Relaxed structures from a DFT study of an adlayer of atomic H on Si/Ti-terminated Ti5Si3(0001)

They can include metastable forms and reference structures, such as a clean host or a free molecule. Learned potentials proposed many of the starting structures, and made any amorphous part.

A slab (H12Si36Ti54, net moment 1.2 μB), relaxed in rev-vdW-DF2 with the first 48 atoms held:
102
Lattice="12.894 0 0 -6.447 11.1665 0 0 0 22.5" pbc="T T F"
Si 6.447 0.807 6
Si 2.525 1.458 6
Si 10.369 1.458 6
Ti 0 1.858 6
Ti 4.838 2.793 6
Ti 8.056 2.793 6
Si 0 4.529 6
Si 3.922 5.18 6
Si 8.972 5.18 6
Ti 6.447 5.58 6
Ti -1.609 6.515 6
Ti 1.609 6.515 6
Si 6.447 8.251 6
Si -2.525 8.902 6
Si 2.525 8.902 6
Ti 0 9.303 6
Ti -4.838 10.237 6
Ti 4.838 10.237 6
Ti 4.298 0 7.276
Ti 8.596 0 7.276
Ti -2.149 3.722 7.276
Ti 2.149 3.722 7.276
Ti -4.298 7.444 7.276
Ti 4.298 7.444 7.276
Ti 1.609 0.929 8.552
Ti 11.285 0.929 8.552
Ti 6.447 1.864 8.552
Si 3.922 2.264 8.552
Si 8.972 2.264 8.552
Si 0 2.915 8.552
Ti 4.838 4.651 8.552
Ti 8.056 4.651 8.552
Ti 0 5.586 8.552
Si -2.525 5.987 8.552
Si 2.525 5.987 8.552
Si 6.447 6.637 8.552
Ti -1.609 8.373 8.552
Ti 1.609 8.373 8.552
Ti 6.447 9.308 8.552
Si -3.922 9.709 8.552
Si 3.922 9.709 8.552
Si 0 10.36 8.552
Ti 4.298 0 9.829
Ti 8.596 0 9.829
Ti -2.149 3.722 9.829
Ti 2.149 3.722 9.829
Ti -4.298 7.444 9.829
Ti 4.298 7.444 9.829
Si 6.447 0.77 11.101
Si 2.558 1.473 11.114
Si 10.335 1.474 11.114
Ti 0 1.832 11.063
Ti 4.852 2.8 11.065
Ti 8.041 2.801 11.063
Si 0 4.492 11.101
Si 3.888 5.196 11.114
Si 9.005 5.196 11.114
Ti 6.447 5.554 11.063
Ti -1.595 6.523 11.065
Ti 1.594 6.523 11.063
Si 6.447 8.214 11.101
Si -2.559 8.918 11.114
Si 2.558 8.918 11.114
Ti 0 9.276 11.063
Ti -4.853 10.245 11.063
Ti 4.852 10.245 11.065
H 6.445 3.691 12.125
H -0.002 7.414 12.125
H 6.445 11.136 12.125
Ti -2.105 3.706 12.514
Ti 2.105 3.706 12.514
Ti 4.342 7.428 12.514
Ti 8.552 7.428 12.514
Ti -2.105 11.15 12.514
Ti 2.105 11.15 12.514
Ti 1.534 0.854 13.465
Ti 11.361 0.853 13.463
Ti 6.446 2.038 13.466
Si 3.824 2.203 13.53
Si 9.069 2.202 13.53
Ti 4.914 4.576 13.463
Ti 7.981 4.576 13.465
Ti -0.001 5.76 13.466
Si -2.623 5.925 13.53
Si 2.622 5.924 13.53
Ti -1.533 8.298 13.463
Ti 1.534 8.298 13.465
Ti 6.446 9.483 13.466
Si -3.825 9.646 13.53
Si 3.824 9.647 13.53
Si 0 2.893 13.669
Si 6.447 6.615 13.669
Si 0 10.338 13.669
H 0 0.12 14.209
H 6.447 3.842 14.209
H 0 7.564 14.209
H 4.917 2.852 14.593
H 7.977 2.852 14.593
H -1.53 6.575 14.592
H 1.53 6.574 14.593
H -4.918 10.296 14.593
H 4.917 10.297 14.593

A slab (H12Si36Ti54, net moment 1.2 μB), relaxed in rev-vdW-DF2 with the first 48 atoms held:
102
Lattice="12.894 0 0 -6.447 11.1665 0 0 0 22.5" pbc="T T F"
Si 6.447 0.807 6
Si 2.525 1.458 6
Si 10.369 1.458 6
Ti 0 1.858 6
Ti 4.838 2.793 6
Ti 8.056 2.793 6
Si 0 4.529 6
Si 3.922 5.18 6
Si 8.972 5.18 6
Ti 6.447 5.58 6
Ti -1.609 6.515 6
Ti 1.609 6.515 6
Si 6.447 8.251 6
Si -2.525 8.902 6
Si 2.525 8.902 6
Ti 0 9.303 6
Ti -4.838 10.237 6
Ti 4.838 10.237 6
Ti 4.298 0 7.276
Ti 8.596 0 7.276
Ti -2.149 3.722 7.276
Ti 2.149 3.722 7.276
Ti -4.298 7.444 7.276
Ti 4.298 7.444 7.276
Ti 1.609 0.929 8.552
Ti 11.285 0.929 8.552
Ti 6.447 1.864 8.552
Si 3.922 2.264 8.552
Si 8.972 2.264 8.552
Si 0 2.915 8.552
Ti 4.838 4.651 8.552
Ti 8.056 4.651 8.552
Ti 0 5.586 8.552
Si -2.525 5.987 8.552
Si 2.525 5.987 8.552
Si 6.447 6.637 8.552
Ti -1.609 8.373 8.552
Ti 1.609 8.373 8.552
Ti 6.447 9.308 8.552
Si -3.922 9.709 8.552
Si 3.922 9.709 8.552
Si 0 10.36 8.552
Ti 4.298 0 9.829
Ti 8.596 0 9.829
Ti -2.149 3.722 9.829
Ti 2.149 3.722 9.829
Ti -4.298 7.444 9.829
Ti 4.298 7.444 9.829
Ti -1.58 6.526 11.048
Si 6.448 0.787 11.09
Si 2.553 1.471 11.108
Si 10.326 1.477 11.128
Ti -0.003 1.833 11.059
Ti 4.843 2.801 11.07
Ti 8.041 2.818 11.058
Si 0.003 4.492 11.087
Si 3.892 5.196 11.115
Si 9.017 5.203 11.107
Ti 6.457 5.551 11.051
Ti 1.599 6.515 11.065
Si 6.449 8.207 11.119
Si -2.555 8.914 11.113
Si 2.555 8.922 11.129
Ti -0.001 9.315 11.105
Ti -4.852 10.242 11.056
Ti 4.847 10.243 11.078
H 6.428 3.701 12.127
H 6.439 11.132 12.131
H 0.031 7.427 12.15
Ti 8.525 0.007 12.54
Ti 2.109 3.695 12.509
Ti -2.086 3.754 12.51
Ti 4.334 7.424 12.518
Ti 8.591 7.404 12.523
Ti -2.116 11.157 12.501
Ti 6.462 2.065 13.445
Ti 11.356 0.839 13.469
Ti 1.531 0.851 13.46
Si 3.832 2.204 13.538
Si 9.114 2.244 13.486
Ti 4.928 4.578 13.465
Ti 8.014 4.596 13.474
Ti 0.019 5.693 13.463
Si 2.635 5.905 13.531
Ti 1.45 8.238 13.458
Ti -1.562 8.31 13.471
Ti 6.425 9.48 13.474
Si -3.84 9.643 13.518
Si 3.787 9.63 13.528
Si -2.524 5.97 13.642
Si 6.457 6.628 13.642
Si -0.002 2.886 13.661
Si -0.05 10.299 13.679
H 7.46 0.448 14.068
H -0.003 0.116 14.218
H 6.467 3.864 14.218
H -0.11 7.448 14.291
H 4.928 2.859 14.593
H 8.023 2.875 14.573
H 1.516 6.548 14.572
H -4.92 10.293 14.588
H 4.9 10.29 14.579

A slab (H15Si36Ti54, net moment 1.2 μB), relaxed in rev-vdW-DF2 with the first 48 atoms held:
105
Lattice="12.894 0 0 -6.447 11.1665 0 0 0 22.5" pbc="T T F"
Si 6.447 0.807 6
Si 2.525 1.458 6
Si 10.369 1.458 6
Ti 0 1.858 6
Ti 4.838 2.793 6
Ti 8.056 2.793 6
Si 0 4.529 6
Si 3.922 5.18 6
Si 8.972 5.18 6
Ti 6.447 5.58 6
Ti -1.609 6.515 6
Ti 1.609 6.515 6
Si 6.447 8.251 6
Si -2.525 8.902 6
Si 2.525 8.902 6
Ti 0 9.303 6
Ti -4.838 10.237 6
Ti 4.838 10.237 6
Ti 4.298 0 7.276
Ti 8.596 0 7.276
Ti -2.149 3.722 7.276
Ti 2.149 3.722 7.276
Ti -4.298 7.444 7.276
Ti 4.298 7.444 7.276
Ti 1.609 0.929 8.552
Ti 11.285 0.929 8.552
Ti 6.447 1.864 8.552
Si 3.922 2.264 8.552
Si 8.972 2.264 8.552
Si 0 2.915 8.552
Ti 4.838 4.651 8.552
Ti 8.056 4.651 8.552
Ti 0 5.586 8.552
Si -2.525 5.987 8.552
Si 2.525 5.987 8.552
Si 6.447 6.637 8.552
Ti -1.609 8.373 8.552
Ti 1.609 8.373 8.552
Ti 6.447 9.308 8.552
Si -3.922 9.709 8.552
Si 3.922 9.709 8.552
Si 0 10.36 8.552
Ti 4.298 0 9.829
Ti 8.596 0 9.829
Ti -2.149 3.722 9.829
Ti 2.149 3.722 9.829
Ti -4.298 7.444 9.829
Ti 4.298 7.444 9.829
Ti 0 1.813 11.044
Ti -4.863 10.253 11.036
Ti 4.862 10.252 11.037
Si 6.447 0.794 11.053
Si 2.547 1.466 11.123
Si 10.346 1.467 11.123
Ti 4.863 2.81 11.077
Ti 8.03 2.809 11.077
Si 0 4.483 11.106
Si 3.894 5.198 11.113
Si 8.999 5.197 11.113
Ti 6.447 5.569 11.083
Ti -1.598 6.519 11.074
Ti 1.596 6.52 11.071
Si 6.447 8.215 11.11
Si -2.558 8.921 11.113
Si 2.557 8.921 11.114
Ti 0 9.294 11.074
H 6.446 11.083 12.037
H 6.446 3.712 12.091
H -0.003 7.407 12.123
Ti -2.122 3.719 12.489
Ti 2.121 3.719 12.488
Ti 4.303 7.439 12.511
Ti 8.591 7.437 12.51
Ti -2.053 11.159 12.486
Ti 2.052 11.159 12.486
Ti 6.447 1.975 13.421
Ti 4.951 4.579 13.466
Ti 7.944 4.579 13.467
Ti 0 5.757 13.467
Ti -1.543 8.295 13.466
Ti 1.546 8.297 13.469
Ti 6.447 9.546 13.455
Si -3.819 9.681 13.5
Si 3.819 9.682 13.5
Ti 1.617 0.917 13.572
Ti 11.278 0.917 13.571
Si 3.806 2.192 13.629
Si 9.088 2.191 13.629
Si 0 2.909 13.636
Si -2.619 5.914 13.559
Si 2.619 5.913 13.558
Si 6.447 6.758 13.575
Si 0 10.316 13.722
H 6.447 3.691 14.072
H 0.001 0.172 14.188
H 0.001 7.556 14.192
H 6.448 5.459 14.61
H -1.514 6.562 14.604
H 1.514 6.562 14.604
H -4.895 10.308 14.605
H 4.895 10.309 14.605
H 4.871 2.847 14.674
H 8.021 2.844 14.674
H 2.807 1.555 14.864
H 10.088 1.553 14.863

A slab (H15Si36Ti54, net moment 1.2 μB), relaxed in rev-vdW-DF2 with the first 48 atoms held:
105
Lattice="12.894 0 0 -6.447 11.1665 0 0 0 22.5" pbc="T T F"
Si 6.447 0.807 6
Si 2.525 1.458 6
Si 10.369 1.458 6
Ti 0 1.858 6
Ti 4.838 2.793 6
Ti 8.056 2.793 6
Si 0 4.529 6
Si 3.922 5.18 6
Si 8.972 5.18 6
Ti 6.447 5.58 6
Ti -1.609 6.515 6
Ti 1.609 6.515 6
Si 6.447 8.251 6
Si -2.525 8.902 6
Si 2.525 8.902 6
Ti 0 9.303 6
Ti -4.838 10.237 6
Ti 4.838 10.237 6
Ti 4.298 0 7.276
Ti 8.596 0 7.276
Ti -2.149 3.722 7.276
Ti 2.149 3.722 7.276
Ti -4.298 7.444 7.276
Ti 4.298 7.444 7.276
Ti 1.609 0.929 8.552
Ti 11.285 0.929 8.552
Ti 6.447 1.864 8.552
Si 3.922 2.264 8.552
Si 8.972 2.264 8.552
Si 0 2.915 8.552
Ti 4.838 4.651 8.552
Ti 8.056 4.651 8.552
Ti 0 5.586 8.552
Si -2.525 5.987 8.552
Si 2.525 5.987 8.552
Si 6.447 6.637 8.552
Ti -1.609 8.373 8.552
Ti 1.609 8.373 8.552
Ti 6.447 9.308 8.552
Si -3.922 9.709 8.552
Si 3.922 9.709 8.552
Si 0 10.36 8.552
Ti 4.298 0 9.829
Ti 8.596 0 9.829
Ti -2.149 3.722 9.829
Ti 2.149 3.722 9.829
Ti -4.298 7.444 9.829
Ti 4.298 7.444 9.829
H -0.002 7.446 9.795
H 6.442 11.162 9.767
Ti -4.857 10.231 11.042
Ti 4.854 10.243 11.041
Si 6.456 0.775 11.083
Si 2.54 1.466 11.137
Si 10.329 1.476 11.114
Ti -0.01 1.854 11.055
Ti 4.866 2.805 11.09
Ti 8.036 2.803 11.063
Si 0 4.506 11.119
Si 3.909 5.202 11.078
Si 8.995 5.198 11.08
Ti 6.45 5.567 11.071
Ti -1.605 6.524 11.076
Ti 1.614 6.524 11.083
Si 6.443 8.203 11.115
Si -2.553 8.915 11.112
Si 2.555 8.918 11.107
Ti 0.002 9.279 11.078
H 6.442 3.743 12.1
H 6.407 11.16 12.132
Ti 10.716 3.739 12.502
Ti 2.191 3.761 12.477
Ti -4.271 7.426 12.51
Ti 4.267 7.456 12.526
Ti 2.12 11.132 12.521
Ti -2.07 11.157 12.481
Ti 4.946 4.546 13.44
Ti 7.92 4.556 13.443
Ti 11.419 0.924 13.454
Ti 6.427 1.964 13.463
Si 9.054 2.192 13.534
Si 0.019 3.061 13.492
Ti 0.007 5.748 13.463
Si 6.443 6.735 13.537
Ti -1.539 8.329 13.475
Ti 1.567 8.348 13.482
Ti 6.479 9.439 13.454
Si -3.831 9.715 13.462
Ti 1.532 0.919 13.571
Si 3.773 2.161 13.648
Si 3.952 9.761 13.593
Si -2.487 5.929 13.67
Si 2.497 5.934 13.687
Si 0.004 10.359 13.694
H 6.424 3.69 14.093
H -3.144 7.422 14.109
H 3.155 7.435 14.116
H 6.36 11.129 14.235
H 0.013 7.487 14.258
H -0.006 1.816 14.601
H 7.959 2.832 14.596
H 6.448 5.463 14.6
H -4.9 10.258 14.606
H 4.865 2.8 14.681
H 2.707 1.572 14.877

A slab (H15Si36Ti54, net moment 1.3 μB), relaxed in rev-vdW-DF2 with the first 48 atoms held:
105
Lattice="12.894 0 0 -6.447 11.1665 0 0 0 22.5" pbc="T T F"
Si 6.447 0.807 6
Si 2.525 1.458 6
Si 10.369 1.458 6
Ti 0 1.858 6
Ti 4.838 2.793 6
Ti 8.056 2.793 6
Si 0 4.529 6
Si 3.922 5.18 6
Si 8.972 5.18 6
Ti 6.447 5.58 6
Ti -1.609 6.515 6
Ti 1.609 6.515 6
Si 6.447 8.251 6
Si -2.525 8.902 6
Si 2.525 8.902 6
Ti 0 9.303 6
Ti -4.838 10.237 6
Ti 4.838 10.237 6
Ti 4.298 0 7.276
Ti 8.596 0 7.276
Ti -2.149 3.722 7.276
Ti 2.149 3.722 7.276
Ti -4.298 7.444 7.276
Ti 4.298 7.444 7.276
Ti 1.609 0.929 8.552
Ti 11.285 0.929 8.552
Ti 6.447 1.864 8.552
Si 3.922 2.264 8.552
Si 8.972 2.264 8.552
Si 0 2.915 8.552
Ti 4.838 4.651 8.552
Ti 8.056 4.651 8.552
Ti 0 5.586 8.552
Si -2.525 5.987 8.552
Si 2.525 5.987 8.552
Si 6.447 6.637 8.552
Ti -1.609 8.373 8.552
Ti 1.609 8.373 8.552
Ti 6.447 9.308 8.552
Si -3.922 9.709 8.552
Si 3.922 9.709 8.552
Si 0 10.36 8.552
Ti 4.298 0 9.829
Ti 8.596 0 9.829
Ti -2.149 3.722 9.829
Ti 2.149 3.722 9.829
Ti -4.298 7.444 9.829
Ti 4.298 7.444 9.829
Ti 0.004 1.82 11.048
Ti 6.457 5.545 11.05
Ti 4.855 10.245 11.049
Ti -4.864 10.252 11.029
Si 6.45 0.796 11.056
Si 2.551 1.467 11.122
Si 10.349 1.47 11.137
Ti 4.874 2.812 11.066
Ti 8.038 2.817 11.056
Si -0.006 4.492 11.096
Si 3.915 5.183 11.125
Si 9.011 5.2 11.102
Ti -1.586 6.528 11.052
Ti 1.588 6.518 11.088
Si 6.45 8.204 11.115
Si -2.56 8.921 11.113
Si 2.544 8.92 11.118
Ti -0.008 9.301 11.074
H 6.53 3.677 12.048
H 6.445 11.068 12.026
H 0.045 7.413 12.149
Ti 4.391 0 12.485
Ti 2.105 3.717 12.471
Ti -2.123 3.759 12.508
Ti -4.279 7.411 12.517
Ti 4.295 7.453 12.483
Ti 2.057 11.16 12.495
Ti 6.447 2.012 13.416
Ti 7.946 4.585 13.466
Ti 0.036 5.705 13.468
Ti 1.483 8.248 13.462
Ti -1.567 8.343 13.472
Ti 6.436 9.546 13.45
Si -3.832 9.676 13.49
Si 3.801 9.667 13.523
Ti 1.621 0.919 13.572
Ti 11.266 0.91 13.58
Si 3.806 2.211 13.629
Si 9.091 2.205 13.618
Si -0.004 2.903 13.643
Ti 4.86 4.63 13.594
Si 6.439 6.746 13.551
Si 2.659 5.89 13.653
Si -2.512 5.976 13.655
Si 0.007 10.333 13.724
H 6.423 3.725 14.061
H -0.003 0.168 14.17
H -0.09 7.465 14.271
H 6.443 5.492 14.642
H -4.907 10.298 14.603
H 4.899 10.295 14.61
H 4.853 2.845 14.708
H 8.006 2.85 14.654
H 1.555 6.53 14.671
H 2.816 1.535 14.859
H 10.078 1.565 14.862
H 3.69 5.296 14.888

A slab (H15Si36Ti54, net moment 1.2 μB), relaxed in rev-vdW-DF2 with the first 48 atoms held:
105
Lattice="12.894 0 0 -6.447 11.1665 0 0 0 22.5" pbc="T T F"
Si 6.447 0.807 6
Si 2.525 1.458 6
Si 10.369 1.458 6
Ti 0 1.858 6
Ti 4.838 2.793 6
Ti 8.056 2.793 6
Si 0 4.529 6
Si 3.922 5.18 6
Si 8.972 5.18 6
Ti 6.447 5.58 6
Ti -1.609 6.515 6
Ti 1.609 6.515 6
Si 6.447 8.251 6
Si -2.525 8.902 6
Si 2.525 8.902 6
Ti 0 9.303 6
Ti -4.838 10.237 6
Ti 4.838 10.237 6
Ti 4.298 0 7.276
Ti 8.596 0 7.276
Ti -2.149 3.722 7.276
Ti 2.149 3.722 7.276
Ti -4.298 7.444 7.276
Ti 4.298 7.444 7.276
Ti 1.609 0.929 8.552
Ti 11.285 0.929 8.552
Ti 6.447 1.864 8.552
Si 3.922 2.264 8.552
Si 8.972 2.264 8.552
Si 0 2.915 8.552
Ti 4.838 4.651 8.552
Ti 8.056 4.651 8.552
Ti 0 5.586 8.552
Si -2.525 5.987 8.552
Si 2.525 5.987 8.552
Si 6.447 6.637 8.552
Ti -1.609 8.373 8.552
Ti 1.609 8.373 8.552
Ti 6.447 9.308 8.552
Si -3.922 9.709 8.552
Si 3.922 9.709 8.552
Si 0 10.36 8.552
Ti 4.298 0 9.829
Ti 8.596 0 9.829
Ti -2.149 3.722 9.829
Ti 2.149 3.722 9.829
Ti -4.298 7.444 9.829
Ti 4.298 7.444 9.829
H 12.886 0.005 9.76
H -0.006 7.45 9.798
Ti -1.589 6.526 11.049
Si 6.456 0.786 11.075
Si 2.54 1.463 11.137
Si 10.325 1.476 11.119
Ti -0.01 1.84 11.061
Ti 4.856 2.813 11.089
Ti 8.037 2.815 11.054
Si -0.001 4.497 11.106
Si 3.895 5.214 11.107
Si 9.007 5.21 11.106
Ti 6.45 5.559 11.075
Ti 1.597 6.52 11.053
Si 6.44 8.202 11.101
Si -2.546 8.916 11.121
Si 2.537 8.915 11.105
Ti -0.005 9.284 11.082
Ti -4.834 10.217 11.062
Ti 4.818 10.227 11.082
H 6.435 3.716 12.098
H 6.373 11.136 12.121
Ti 4.397 0.007 12.483
Ti -2.156 3.733 12.497
Ti 2.168 3.744 12.472
Ti -4.272 7.445 12.516
Ti 4.265 7.483 12.536
Ti 2.101 11.143 12.521
Ti 0.004 5.744 13.437
Ti 6.462 9.53 13.391
Si -3.83 9.772 13.434
Ti 11.404 0.953 13.474
Ti 6.426 2.001 13.453
Si 9.043 2.219 13.524
Si 0.017 3.068 13.525
Ti 4.935 4.593 13.465
Ti 7.942 4.611 13.474
Si 6.443 6.774 13.537
Ti -1.557 8.333 13.497
Ti 1.57 8.342 13.492
Ti 1.541 0.953 13.59
Si 3.786 2.187 13.648
Si -2.521 5.948 13.614
Si 2.527 5.947 13.614
Si 3.935 9.809 13.622
Si 0.003 10.35 13.708
H 6.426 3.727 14.095
H -3.417 8.235 14.074
H 3.4 8.211 14.071
H 12.819 0.011 14.231
H 0.007 7.483 14.245
H 0 1.836 14.638
H 7.961 2.859 14.599
H 6.445 5.504 14.606
H -4.891 10.23 14.613
H 4.867 2.834 14.686
H 2.74 1.583 14.884

A slab (H18Si36Ti54, net moment 1.1 μB), relaxed in rev-vdW-DF2 with the first 48 atoms held:
108
Lattice="12.894 0 0 -6.447 11.1665 0 0 0 22.5" pbc="T T F"
Si 6.447 0.807 6
Si 2.525 1.458 6
Si 10.369 1.458 6
Ti 0 1.858 6
Ti 4.838 2.793 6
Ti 8.056 2.793 6
Si 0 4.529 6
Si 3.922 5.18 6
Si 8.972 5.18 6
Ti 6.447 5.58 6
Ti -1.609 6.515 6
Ti 1.609 6.515 6
Si 6.447 8.251 6
Si -2.525 8.902 6
Si 2.525 8.902 6
Ti 0 9.303 6
Ti -4.838 10.237 6
Ti 4.838 10.237 6
Ti 4.298 0 7.276
Ti 8.596 0 7.276
Ti -2.149 3.722 7.276
Ti 2.149 3.722 7.276
Ti -4.298 7.444 7.276
Ti 4.298 7.444 7.276
Ti 1.609 0.929 8.552
Ti 11.285 0.929 8.552
Ti 6.447 1.864 8.552
Si 3.922 2.264 8.552
Si 8.972 2.264 8.552
Si 0 2.915 8.552
Ti 4.838 4.651 8.552
Ti 8.056 4.651 8.552
Ti 0 5.586 8.552
Si -2.525 5.987 8.552
Si 2.525 5.987 8.552
Si 6.447 6.637 8.552
Ti -1.609 8.373 8.552
Ti 1.609 8.373 8.552
Ti 6.447 9.308 8.552
Si -3.922 9.709 8.552
Si 3.922 9.709 8.552
Si 0 10.36 8.552
Ti 4.298 0 9.829
Ti 8.596 0 9.829
Ti -2.149 3.722 9.829
Ti 2.149 3.722 9.829
Ti -4.298 7.444 9.829
Ti 4.298 7.444 9.829
Ti -0.004 1.831 11.048
Si 6.448 0.781 11.086
Si 2.547 1.475 11.102
Si 10.35 1.468 11.124
Ti 4.836 2.803 11.098
Ti 8.035 2.815 11.093
Si -0.002 4.483 11.107
Si 3.889 5.208 11.116
Si 9.008 5.208 11.1
Ti 6.456 5.593 11.123
Ti -1.578 6.53 11.06
Ti 1.594 6.524 11.055
Si 6.439 8.218 11.079
Si -2.538 8.909 11.128
Si 2.573 8.919 11.101
Ti 0.009 9.281 11.072
Ti -4.859 10.238 11.083
Ti 4.878 10.256 11.082
H 0.09 0.018 12.025
H 0.077 7.403 12.027
H 6.478 3.689 12.109
Ti 4.33 0.024 12.452
Ti 2.139 3.709 12.508
Ti 10.723 3.743 12.478
Ti 4.322 7.478 12.55
Ti 8.56 7.466 12.474
Ti 2.121 11.15 12.458
Ti 1.419 0.812 13.442
Ti 6.437 2.019 13.449
Ti 4.832 4.516 13.446
Ti -0.014 5.73 13.448
Ti 1.496 8.311 13.446
Ti 6.514 9.337 13.431
Si -0.028 3.006 13.534
Ti 7.961 4.556 13.451
Si 2.604 5.941 13.532
Si -2.621 5.96 13.537
Ti 11.271 0.931 13.61
Si 3.781 2.159 13.569
Si 9.08 2.18 13.64
Si 6.421 6.613 13.598
Ti -1.604 8.37 13.595
Si -3.749 9.695 13.606
Si 3.855 9.719 13.624
Si -0.007 10.453 13.571
H -0.036 7.473 14.026
H 6.421 3.778 14.114
H 7.569 7.899 14.083
H 6.35 11.092 14.065
H -0.021 1.755 14.641
H 4.902 2.815 14.593
H -1.547 6.561 14.649
H 1.499 6.573 14.592
H 7.989 2.811 14.683
H -0.007 9.225 14.671
H -4.836 10.332 14.654
H 7.069 5.71 14.773
H 4.458 10.62 14.844
H 10.121 1.61 14.896
H -2.8 9.041 14.868

A slab (H18Si36Ti54), relaxed in rev-vdW-DF2 with the first 48 atoms held:
108
Lattice="12.894 0 0 -6.447 11.1665 0 0 0 22.5" pbc="T T F"
Si 6.447 0.807 6
Si 2.525 1.458 6
Si 10.369 1.458 6
Ti 0 1.858 6
Ti 4.838 2.793 6
Ti 8.056 2.793 6
Si 0 4.529 6
Si 3.922 5.18 6
Si 8.972 5.18 6
Ti 6.447 5.58 6
Ti -1.609 6.515 6
Ti 1.609 6.515 6
Si 6.447 8.251 6
Si -2.525 8.902 6
Si 2.525 8.902 6
Ti 0 9.303 6
Ti -4.838 10.237 6
Ti 4.838 10.237 6
Ti 4.298 0 7.276
Ti 8.596 0 7.276
Ti -2.149 3.722 7.276
Ti 2.149 3.722 7.276
Ti -4.298 7.444 7.276
Ti 4.298 7.444 7.276
Ti 1.609 0.929 8.552
Ti 11.285 0.929 8.552
Ti 6.447 1.864 8.552
Si 3.922 2.264 8.552
Si 8.972 2.264 8.552
Si 0 2.915 8.552
Ti 4.838 4.651 8.552
Ti 8.056 4.651 8.552
Ti 0 5.586 8.552
Si -2.525 5.987 8.552
Si 2.525 5.987 8.552
Si 6.447 6.637 8.552
Ti -1.609 8.373 8.552
Ti 1.609 8.373 8.552
Ti 6.447 9.308 8.552
Si -3.922 9.709 8.552
Si 3.922 9.709 8.552
Si 0 10.36 8.552
Ti 4.298 0 9.829
Ti 8.596 0 9.829
Ti -2.149 3.722 9.829
Ti 2.149 3.722 9.829
Ti -4.298 7.444 9.829
Ti 4.298 7.444 9.829
H 0 0 5.279
Ti -4.882 10.258 11.036
Si 6.465 0.779 11.063
Si 2.546 1.469 11.134
Si 10.336 1.466 11.117
Ti -0.002 1.835 11.106
Ti 4.871 2.809 11.089
Ti 8.06 2.794 11.062
Si -0.007 4.496 11.092
Si 3.916 5.185 11.118
Si 9.028 5.204 11.114
Ti 6.47 5.559 11.07
Ti -1.581 6.535 11.062
Ti 1.595 6.527 11.097
Si 6.456 8.214 11.106
Si -2.57 8.928 11.11
Si 2.542 8.93 11.102
Ti -0.005 9.301 11.092
Ti 4.861 10.241 11.057
H 6.528 3.658 12.055
H 0.014 7.454 12.15
Ti 4.384 0.042 12.471
Ti -2.107 3.73 12.535
Ti 2.119 3.75 12.452
Ti 8.6 7.435 12.529
Ti 4.291 7.485 12.451
Ti 2.143 11.127 12.562
Ti 6.388 2.053 13.408
Ti 6.501 9.438 13.448
Ti 11.259 0.85 13.46
Si 9.015 2.291 13.459
Ti 7.916 4.607 13.456
Ti 0.035 5.672 13.465
Si 6.371 6.676 13.465
Ti -1.534 8.319 13.451
Ti 1.494 8.264 13.457
Si -3.776 9.711 13.459
Ti 1.57 0.892 13.569
Si 3.753 2.202 13.637
Si -0.001 2.905 13.617
Ti 4.823 4.589 13.586
Si -2.528 5.967 13.632
Si 2.694 5.959 13.626
Si 3.975 9.644 13.604
Si -0.071 10.343 13.703
H 12.825 0.038 14.067
H 9.422 0.764 14.124
H 6.403 3.752 14.084
H 1.133 4.212 14.054
H 7.488 7.853 14.055
H 1.542 10.113 14.117
H -0.078 7.449 14.263
H 7.956 2.772 14.62
H -4.849 10.302 14.608
H 4.837 2.835 14.7
H 6.514 5.578 14.675
H 1.595 6.571 14.67
H 0.59 2.016 14.846
H 2.758 1.543 14.867
H 3.618 5.265 14.863
